Relaxed structures: In0.375Al0.25Ga0.375As/In0.375Ga0.625As on InP(001)

Each layer is strained to the substrate's lattice, and an alloy is one quasirandom cell.

A superlattice of the two layers (Al6As48Ga22In20), relaxed in r2SCAN:
96
Lattice="8.3226 0 0 0 8.3226 0 0 0 34.4869" pbc="T T T"
In 0.002 4.246 0.717
Al 4.162 4.243 0.717
In 0 8.225 0.717
In 4.161 8.233 0.717
As 2.192 4.298 2.172
As 6.135 4.293 2.171
As 2.08 8.197 2.291
As 6.242 8.196 2.288
In 2.118 2.119 3.641
In 6.206 2.116 3.642
Al 2.109 6.208 3.699
Ga 6.206 6.205 3.706
As 0 6.133 5.015
As 0 2.186 5.142
As 4.157 6.237 5.124
As 4.163 2.076 5.251
Ga 0 4.189 6.522
Ga 4.158 4.183 6.534
In 0.005 8.291 6.527
Ga 4.162 8.293 6.546
As 2.078 4.173 7.896
As 6.24 4.173 7.886
As 2.186 8.317 8
As 6.143 8.317 7.986
Al 2.11 2.113 9.287
Ga 6.206 2.115 9.289
Al 2.109 6.215 9.278
Ga 6.205 6.214 9.279
As 8.321 6.242 10.543
As -0.001 2.08 10.586
As 4.156 2.187 10.699
As 4.155 6.134 10.657
Al 4.165 4.187 12.139
In 8.321 4.185 12.139
In 4.161 8.298 12.14
In 8.318 8.297 12.141
As 2.192 4.246 13.592
As 6.135 4.241 13.594
As 2.078 8.24 13.711
As 6.24 8.24 13.712
In 2.118 2.117 15.127
In 6.204 2.115 15.13
Al 2.108 6.207 15.064
Ga 6.206 6.204 15.072
As -0.001 6.138 16.373
As 4.155 6.236 16.479
As 0 2.186 16.639
As 4.161 2.073 16.748
Ga 8.32 4.248 17.942
Ga 4.162 4.235 17.956
In -0.001 8.243 17.961
Ga 4.163 8.236 17.97
As 2.08 4.282 19.301
As 6.242 4.281 19.303
As 2.188 8.2 19.413
As 6.136 8.201 19.414
In 2.12 2.115 20.785
In 6.204 2.115 20.787
Ga 2.117 6.201 20.825
Ga 6.207 6.201 20.825
As 0.001 6.236 22.131
As 0.001 2.073 22.276
As 4.162 6.133 22.251
As 4.162 2.187 22.394
In 0.001 4.193 23.766
Ga 4.162 4.194 23.778
In 0.001 8.278 23.77
In 4.162 8.287 23.773
As 2.184 4.177 25.234
As 6.141 4.177 25.234
As 2.082 8.318 25.345
As 6.243 8.318 25.345
Ga 2.116 2.119 26.635
Ga 6.209 2.119 26.635
Ga 2.115 6.214 26.627
Ga 6.21 6.215 26.627
As 0.001 2.189 27.95
As 0.001 6.145 27.909
As 4.163 6.242 28.013
As 4.163 2.081 28.055
Ga 0.001 4.194 29.37
Ga 4.162 4.189 29.383
In 0.002 8.305 29.389
Ga 4.163 8.294 29.398
As 2.082 4.236 30.73
As 6.243 4.236 30.73
As 2.188 8.246 30.841
As 6.138 8.245 30.84
Ga 2.117 6.205 32.2
Ga 6.209 6.205 32.201
In 2.122 2.115 32.277
In 6.205 2.115 32.275
As 0.002 6.235 33.499
As 4.162 6.127 33.615
As 0.001 2.074 33.778
As 4.165 2.184 33.898
